Relaxed structures: In0.0625Al0.9375As0.3125P0.6875/In0.1875Al0.0625Ga0.75P on GaAs(001)

Each layer is strained to the substrate's lattice, and an alloy is one quasirandom cell.

A superlattice of the two layers (Al24As9Ga18In6P39), relaxed in r2SCAN:
96
Lattice="7.9917 0 0 0 7.9917 0 0 0 32.5383" pbc="T T T"
Al 4.019 0.029 0.638
Al 7.969 0.017 0.681
Al 0.018 3.972 0.658
Al 3.977 3.964 0.679
As 2.023 0.034 2.041
P 5.969 0.011 2.005
As 1.996 3.958 2.1
As 5.995 3.979 2.057
Al 5.975 1.934 3.433
Al 2.058 6.014 3.425
Al 5.936 6.051 3.381
Al 2.014 1.97 3.512
P 7.973 1.889 4.743
As 7.982 6.104 4.718
P 4.013 1.99 4.826
P 4.007 6.001 4.794
Al 4.005 4.006 6.142
Al 3.999 7.982 6.145
Al 7.987 0.037 6.196
In 7.982 3.966 6.182
P 2.013 -0.001 7.488
P 5.978 7.989 7.493
P 2.111 4.003 7.578
P 5.877 4.004 7.584
Al 2.061 1.974 8.834
Al 5.93 1.979 8.826
Al 2.017 6.023 8.859
Al 5.973 6.017 8.852
P 4.002 1.963 10.199
As 7.985 1.99 10.172
P 4.003 6.033 10.192
P 7.983 6.009 10.162
Al 4.002 3.999 11.447
Al 7.986 4.048 11.518
Al 4.037 0.002 11.556
Al 7.946 7.947 11.561
As 2.032 4.011 12.877
As 5.96 4.004 12.895
As 2 7.983 12.924
P 5.987 7.99 12.937
Al 2.009 2.017 14.29
Al 5.98 1.976 14.289
Al 2.067 5.982 14.318
Al 5.926 6.023 14.287
P 3.982 1.984 15.626
P 0.01 2.087 15.557
As 7.985 5.907 15.605
P 4.004 6.012 15.697
Ga 3.979 0.034 17.025
Ga 0.01 3.932 17.028
Ga 3.991 3.967 16.968
In 0.027 0.061 17.057
P 5.97 3.889 18.282
P 2.031 3.98 18.35
P 5.891 0.111 18.399
P 2.109 0.007 18.484
Ga 2.046 2.033 19.748
Ga 5.944 2.037 19.745
Ga 2.047 5.953 19.734
In 5.964 5.961 19.726
P 7.991 2.097 21.001
P 3.995 2.015 21.134
P 0.105 5.894 21.074
P 3.91 5.985 21.19
Al 0.019 3.98 22.443
In 0.014 0.017 22.451
Ga 3.978 0.012 22.479
Ga 3.982 3.989 22.466
P 2.011 3.981 23.781
P 5.982 3.997 23.755
P 2.088 0.006 23.893
P 5.901 7.988 23.868
Ga 2.032 2.03 25.132
Ga 5.953 2.032 25.128
Ga 2.033 5.954 25.139
Ga 5.957 5.955 25.136
P 0.009 2.088 26.367
P 0 5.896 26.393
P 3.979 2.016 26.49
P 3.995 5.972 26.515
In 0.017 0.009 27.791
Ga 3.979 0.014 27.812
Ga 0.019 3.976 27.782
Ga 3.979 3.978 27.836
P 6.008 3.903 29.082
P 5.901 0.09 29.164
P 1.986 3.995 29.177
P 2.088 7.985 29.241
Ga 2.006 2.004 30.527
Ga 5.984 2.02 30.508
Ga 2.012 5.981 30.543
In 5.983 5.968 30.532
P 7.984 1.989 31.847
P 4.003 2.019 31.85
P 0.093 5.997 31.944
P 3.904 5.973 31.963
